Relaxed structures from a DFT study of cyclo[CH2CH2CH2CH2CH] adsorbed on Si-terminated NiSi2(111)

They can include metastable forms and reference structures, such as a clean host or a free molecule. Learned potentials proposed many of the starting structures, and made any amorphous part.

A slab (C5H9Ni36Si72), relaxed in rev-vdW-DF2 with the first 54 atoms held:
122
Lattice="11.5344 0 0 -5.7672 9.9891 0 0 0 30" pbc="T T F"
Si 0 2.22 6
Si 3.845 2.22 6
Si 7.69 2.22 6
Si -1.922 5.55 6
Si 1.922 5.55 6
Si 5.767 5.55 6
Si -3.845 8.879 6
Si 0 8.879 6
Si 3.845 8.879 6
Ni 1.922 1.11 6.785
Ni 5.767 1.11 6.785
Ni 9.612 1.11 6.785
Ni 0 4.44 6.785
Ni 3.845 4.44 6.785
Ni 7.69 4.44 6.785
Ni -1.922 7.769 6.785
Ni 1.922 7.769 6.785
Ni 5.767 7.769 6.785
Si 0 0 7.57
Si 3.845 0 7.57
Si 7.69 0 7.57
Si -1.922 3.33 7.57
Si 1.922 3.33 7.57
Si 5.767 3.33 7.57
Si -3.845 6.659 7.57
Si 0 6.659 7.57
Si 3.845 6.659 7.57
Si 1.922 1.11 9.139
Si 5.767 1.11 9.139
Si 9.612 1.11 9.139
Si 0 4.44 9.139
Si 3.845 4.44 9.139
Si 7.69 4.44 9.139
Si -1.922 7.769 9.139
Si 1.922 7.769 9.139
Si 5.767 7.769 9.139
Ni 0 0 9.924
Ni 3.845 0 9.924
Ni 7.69 0 9.924
Ni -1.922 3.33 9.924
Ni 1.922 3.33 9.924
Ni 5.767 3.33 9.924
Ni -3.845 6.659 9.924
Ni 0 6.659 9.924
Ni 3.845 6.659 9.924
Si 0 2.22 10.709
Si 3.845 2.22 10.709
Si 7.69 2.22 10.709
Si -1.922 5.55 10.709
Si 1.922 5.55 10.709
Si 5.767 5.55 10.709
Si -3.845 8.879 10.709
Si 0 8.879 10.709
Si 3.845 8.879 10.709
Si -1.891 3.31 12.274
Si 1.954 3.308 12.264
Si 5.803 3.31 12.273
Si -3.81 6.641 12.277
Si 0.034 6.643 12.273
Si 3.878 6.642 12.273
Si -5.735 9.968 12.274
Si -1.887 9.968 12.273
Si 1.957 9.97 12.279
Ni 0.039 2.2 13.059
Ni 3.875 2.202 13.054
Ni 7.726 2.199 13.068
Ni -1.881 5.528 13.061
Ni 1.957 5.521 13.054
Ni 5.8 5.528 13.057
Ni -3.807 8.863 13.062
Ni 0.038 8.86 13.069
Ni 3.881 8.859 13.068
Si 5.802 1.091 13.835
Si 9.652 1.088 13.843
Si 3.882 4.417 13.849
Si 7.729 4.421 13.85
Si 1.962 7.742 13.834
Si 5.809 7.746 13.85
Si 1.96 1.089 13.854
Si 0.039 4.416 13.854
Si -1.884 7.747 13.855
Si 0.054 2.185 15.437
Si 3.899 2.187 15.431
Si -1.858 5.519 15.445
Si 1.978 5.515 15.429
Si 5.821 5.514 15.438
Si -3.783 8.853 15.445
Si 7.747 2.188 15.471
Si 0.063 8.849 15.473
Si 3.904 8.847 15.469
Ni 5.814 1.088 16.119
Ni 9.675 1.08 16.132
Ni 1.984 7.721 16.116
Ni 1.979 1.081 16.164
Ni 0.06 4.405 16.163
Ni 3.898 4.404 16.157
Ni 7.748 4.419 16.154
Ni -1.866 7.736 16.162
Ni 5.836 7.732 16.152
Si -1.867 3.289 16.887
Si 1.98 3.298 16.863
Si 5.821 3.291 16.885
Si -3.786 6.629 16.871
Si 0.072 6.634 16.894
Si 3.896 6.628 16.877
Si -5.72 9.961 16.892
Si -1.855 9.967 16.894
Si 1.976 9.95 16.944
H 7.835 2.16 18.789
H 3.901 8.994 18.87
C 1.899 9.914 18.854
H 0.903 9.482 19.061
C 7.785 1.332 19.517
C 3.001 9.042 19.511
H 2.665 8.007 19.672
H 9.936 1.517 19.769
H 6.896 1.521 20.14
C 9.054 1.265 20.383
C 3.364 9.785 20.804
H 9.026 1.969 21.228
H 4.349 9.493 21.197
H 2.613 9.575 21.585

A slab (C5H9Ni36Si72), relaxed in rev-vdW-DF2 with the first 54 atoms held:
122
Lattice="11.5344 0 0 -5.7672 9.9891 0 0 0 30" pbc="T T F"
Si 0 2.22 6
Si 3.845 2.22 6
Si 7.69 2.22 6
Si -1.922 5.55 6
Si 1.922 5.55 6
Si 5.767 5.55 6
Si -3.845 8.879 6
Si 0 8.879 6
Si 3.845 8.879 6
Ni 1.922 1.11 6.785
Ni 5.767 1.11 6.785
Ni 9.612 1.11 6.785
Ni 0 4.44 6.785
Ni 3.845 4.44 6.785
Ni 7.69 4.44 6.785
Ni -1.922 7.769 6.785
Ni 1.922 7.769 6.785
Ni 5.767 7.769 6.785
Si 0 0 7.57
Si 3.845 0 7.57
Si 7.69 0 7.57
Si -1.922 3.33 7.57
Si 1.922 3.33 7.57
Si 5.767 3.33 7.57
Si -3.845 6.659 7.57
Si 0 6.659 7.57
Si 3.845 6.659 7.57
Si 1.922 1.11 9.139
Si 5.767 1.11 9.139
Si 9.612 1.11 9.139
Si 0 4.44 9.139
Si 3.845 4.44 9.139
Si 7.69 4.44 9.139
Si -1.922 7.769 9.139
Si 1.922 7.769 9.139
Si 5.767 7.769 9.139
Ni 0 0 9.924
Ni 3.845 0 9.924
Ni 7.69 0 9.924
Ni -1.922 3.33 9.924
Ni 1.922 3.33 9.924
Ni 5.767 3.33 9.924
Ni -3.845 6.659 9.924
Ni 0 6.659 9.924
Ni 3.845 6.659 9.924
Si 0 2.22 10.709
Si 3.845 2.22 10.709
Si 7.69 2.22 10.709
Si -1.922 5.55 10.709
Si 1.922 5.55 10.709
Si 5.767 5.55 10.709
Si -3.845 8.879 10.709
Si 0 8.879 10.709
Si 3.845 8.879 10.709
Si -1.89 3.311 12.279
Si 1.954 3.309 12.273
Si 5.802 3.308 12.274
Si -3.809 6.64 12.274
Si 0.032 6.639 12.274
Si 3.881 6.638 12.264
Si -5.734 9.972 12.273
Si -1.89 9.971 12.277
Si 1.956 9.972 12.274
Ni 0.035 2.2 13.069
Ni 3.878 2.204 13.061
Ni 7.726 2.2 13.069
Ni -1.886 5.528 13.068
Ni 1.965 5.532 13.055
Ni 5.801 5.53 13.059
Ni -3.814 8.858 13.061
Ni 0.039 8.857 13.057
Ni 3.881 8.851 13.054
Si 9.65 1.083 13.835
Si 0.043 4.42 13.836
Si 7.727 4.418 13.844
Si 1.961 1.088 13.854
Si 5.802 1.087 13.851
Si 3.884 4.419 13.854
Si 1.961 7.747 13.85
Si 5.805 7.745 13.853
Si -1.885 7.75 13.85
Si 3.897 2.194 15.445
Si 1.98 5.516 15.431
Si 5.825 5.515 15.437
Si -3.797 8.848 15.444
Si 0.058 8.844 15.438
Si 3.902 8.845 15.43
Si 0.051 2.19 15.47
Si 7.744 2.187 15.473
Si -1.867 5.518 15.471
Ni 9.665 1.062 16.117
Ni 0.066 4.416 16.118
Ni 7.739 4.411 16.133
Ni 1.98 1.076 16.16
Ni 5.812 1.073 16.155
Ni 3.901 4.41 16.164
Ni -1.868 7.748 16.154
Ni 1.982 7.734 16.158
Ni 5.82 7.734 16.163
Si -1.861 3.291 16.945
Si 1.966 3.307 16.892
Si 5.831 3.302 16.894
Si -3.79 6.619 16.888
Si 0.056 6.619 16.884
Si 3.899 6.628 16.863
Si -5.727 9.963 16.893
Si -1.87 9.958 16.871
Si 1.983 9.958 16.879
H -1.955 5.491 18.792
H 7.733 2.36 18.884
C -1.79 3.256 18.854
H -0.796 2.816 19.059
C 8.641 2.391 19.516
C -1.895 4.663 19.519
H 8.966 1.351 19.665
H 7.493 4.861 19.806
H -0.996 4.851 20.128
C 8.384 4.6 20.405
C 8.302 3.128 20.819
H 7.321 2.841 21.225
H 8.43 5.298 21.253
H 9.063 2.908 21.587

A slab (C5H9Ni36Si72), relaxed in rev-vdW-DF2 with the first 54 atoms held:
122
Lattice="11.5344 0 0 -5.7672 9.9891 0 0 0 30" pbc="T T F"
Si 0 2.22 6
Si 3.845 2.22 6
Si 7.69 2.22 6
Si -1.922 5.55 6
Si 1.922 5.55 6
Si 5.767 5.55 6
Si -3.845 8.879 6
Si 0 8.879 6
Si 3.845 8.879 6
Ni 1.922 1.11 6.785
Ni 5.767 1.11 6.785
Ni 9.612 1.11 6.785
Ni 0 4.44 6.785
Ni 3.845 4.44 6.785
Ni 7.69 4.44 6.785
Ni -1.922 7.769 6.785
Ni 1.922 7.769 6.785
Ni 5.767 7.769 6.785
Si 0 0 7.57
Si 3.845 0 7.57
Si 7.69 0 7.57
Si -1.922 3.33 7.57
Si 1.922 3.33 7.57
Si 5.767 3.33 7.57
Si -3.845 6.659 7.57
Si 0 6.659 7.57
Si 3.845 6.659 7.57
Si 1.922 1.11 9.139
Si 5.767 1.11 9.139
Si 9.612 1.11 9.139
Si 0 4.44 9.139
Si 3.845 4.44 9.139
Si 7.69 4.44 9.139
Si -1.922 7.769 9.139
Si 1.922 7.769 9.139
Si 5.767 7.769 9.139
Ni 0 0 9.924
Ni 3.845 0 9.924
Ni 7.69 0 9.924
Ni -1.922 3.33 9.924
Ni 1.922 3.33 9.924
Ni 5.767 3.33 9.924
Ni -3.845 6.659 9.924
Ni 0 6.659 9.924
Ni 3.845 6.659 9.924
Si 0 2.22 10.709
Si 3.845 2.22 10.709
Si 7.69 2.22 10.709
Si -1.922 5.55 10.709
Si 1.922 5.55 10.709
Si 5.767 5.55 10.709
Si -3.845 8.879 10.709
Si 0 8.879 10.709
Si 3.845 8.879 10.709
Si -1.89 3.308 12.274
Si 1.959 3.308 12.264
Si 5.803 3.31 12.274
Si -3.812 6.64 12.277
Si 0.034 6.642 12.274
Si 3.878 6.642 12.273
Si -5.736 9.968 12.273
Si -1.888 9.967 12.274
Si 1.955 9.97 12.279
Ni 0.044 2.202 13.054
Ni 3.88 2.199 13.059
Ni 7.726 2.198 13.069
Ni -1.883 5.526 13.057
Ni 1.96 5.52 13.055
Ni 5.799 5.528 13.061
Ni -3.811 8.862 13.061
Ni 0.037 8.858 13.068
Ni 3.88 8.858 13.069
Si 5.806 1.087 13.845
Si 9.655 1.09 13.835
Si 1.961 7.741 13.835
Si 1.963 1.089 13.853
Si 0.04 4.416 13.85
Si 3.883 4.415 13.854
Si 7.728 4.42 13.851
Si -1.887 7.745 13.85
Si 5.806 7.746 13.854
Si 0.06 2.186 15.43
Si 3.905 2.186 15.438
Si -1.862 5.515 15.438
Si 1.981 5.515 15.43
Si 5.817 5.516 15.445
Si -3.792 8.852 15.444
Si 7.746 2.188 15.473
Si 0.056 8.846 15.472
Si 3.897 8.849 15.47
Ni 5.819 1.08 16.134
Ni 9.681 1.087 16.117
Ni 1.977 7.722 16.117
Ni 1.98 1.08 16.163
Ni 0.061 4.404 16.158
Ni 3.9 4.404 16.164
Ni 7.745 4.418 16.155
Ni -1.876 7.731 16.154
Ni 5.826 7.735 16.16
Si -1.864 3.291 16.879
Si 1.978 3.297 16.863
Si 5.824 3.287 16.895
Si -3.791 6.628 16.871
Si 0.064 6.629 16.884
Si 3.887 6.632 16.892
Si -5.723 9.966 16.893
Si -1.859 9.96 16.889
Si 1.989 9.953 16.945
H 0.043 8.927 18.795
H 7.595 2.102 18.898
C 2.061 9.901 18.854
H 2.941 9.261 19.053
C 8.027 1.297 19.523
C 0.793 9.283 19.521
H 9.09 1.537 19.666
H 5.316 1.05 19.829
H 1.084 8.406 20.121
C 5.992 0.406 20.419
C 7.227 1.212 20.83
H 6.986 2.202 21.244
H 5.417 0.011 21.268
H 7.804 0.659 21.591

A slab (C5H9Ni36Si72), relaxed in rev-vdW-DF2 with the first 54 atoms held:
122
Lattice="11.5344 0 0 -5.7672 9.9891 0 0 0 30" pbc="T T F"
Si 0 2.22 6
Si 3.845 2.22 6
Si 7.69 2.22 6
Si -1.922 5.55 6
Si 1.922 5.55 6
Si 5.767 5.55 6
Si -3.845 8.879 6
Si 0 8.879 6
Si 3.845 8.879 6
Ni 1.922 1.11 6.785
Ni 5.767 1.11 6.785
Ni 9.612 1.11 6.785
Ni 0 4.44 6.785
Ni 3.845 4.44 6.785
Ni 7.69 4.44 6.785
Ni -1.922 7.769 6.785
Ni 1.922 7.769 6.785
Ni 5.767 7.769 6.785
Si 0 0 7.57
Si 3.845 0 7.57
Si 7.69 0 7.57
Si -1.922 3.33 7.57
Si 1.922 3.33 7.57
Si 5.767 3.33 7.57
Si -3.845 6.659 7.57
Si 0 6.659 7.57
Si 3.845 6.659 7.57
Si 1.922 1.11 9.139
Si 5.767 1.11 9.139
Si 9.612 1.11 9.139
Si 0 4.44 9.139
Si 3.845 4.44 9.139
Si 7.69 4.44 9.139
Si -1.922 7.769 9.139
Si 1.922 7.769 9.139
Si 5.767 7.769 9.139
Ni 0 0 9.924
Ni 3.845 0 9.924
Ni 7.69 0 9.924
Ni -1.922 3.33 9.924
Ni 1.922 3.33 9.924
Ni 5.767 3.33 9.924
Ni -3.845 6.659 9.924
Ni 0 6.659 9.924
Ni 3.845 6.659 9.924
Si 0 2.22 10.709
Si 3.845 2.22 10.709
Si 7.69 2.22 10.709
Si -1.922 5.55 10.709
Si 1.922 5.55 10.709
Si 5.767 5.55 10.709
Si -3.845 8.879 10.709
Si 0 8.879 10.709
Si 3.845 8.879 10.709
Si -1.893 3.308 12.274
Si 1.951 3.309 12.264
Si 5.802 3.309 12.274
Si -3.811 6.639 12.277
Si 0.034 6.643 12.274
Si 3.877 6.641 12.274
Si -5.737 9.967 12.273
Si -1.887 9.968 12.273
Si 1.957 9.97 12.278
Ni 0.034 2.199 13.059
Ni 3.873 2.203 13.052
Ni 7.725 2.197 13.069
Ni -1.882 5.528 13.059
Ni 1.956 5.521 13.057
Ni 5.8 5.526 13.06
Ni -3.808 8.862 13.059
Ni 0.037 8.86 13.07
Ni 3.88 8.857 13.067
Si 1.958 1.089 13.848
Si 5.799 1.091 13.831
Si 1.96 7.742 13.839
Si 5.807 7.746 13.849
Si 9.648 1.085 13.852
Si 0.037 4.414 13.853
Si 3.881 4.417 13.851
Si 7.729 4.418 13.852
Si -1.884 7.746 13.853
Si 0.043 2.181 15.435
Si 3.895 2.19 15.428
Si -1.86 5.516 15.442
Si 1.976 5.513 15.434
Si 5.821 5.51 15.442
Si -3.783 8.851 15.439
Si 7.744 2.181 15.477
Si 3.903 8.84 15.47
Si 0.066 8.851 15.475
Ni 5.807 1.091 16.11
Ni 9.665 1.069 16.145
Ni 1.984 7.718 16.124
Ni 1.973 1.082 16.155
Ni 0.055 4.4 16.162
Ni 3.898 4.404 16.161
Ni 7.75 4.415 16.155
Ni -1.866 7.735 16.159
Ni 5.838 7.73 16.151
Si -1.87 3.282 16.887
Si 1.977 3.297 16.861
Si 5.821 3.288 16.891
Si -3.785 6.626 16.869
Si 0.065 6.629 16.89
Si 3.898 6.628 16.885
Si -5.716 9.958 16.878
Si -1.865 9.967 16.883
Si 1.964 9.937 16.976
H 8.003 2.114 18.909
H 0.545 9.917 18.927
C 1.649 9.954 18.886
H 4.34 9.054 19.068
H 2.236 7.834 19.198
C 7.967 1.234 19.573
H 10.167 1.359 19.553
C 2.285 8.814 19.696
C 3.716 9.298 19.947
C 9.37 0.844 20.11
H 7.296 1.505 20.405
H 1.737 8.723 20.652
H 4.187 8.808 20.812
H 9.473 1.142 21.164
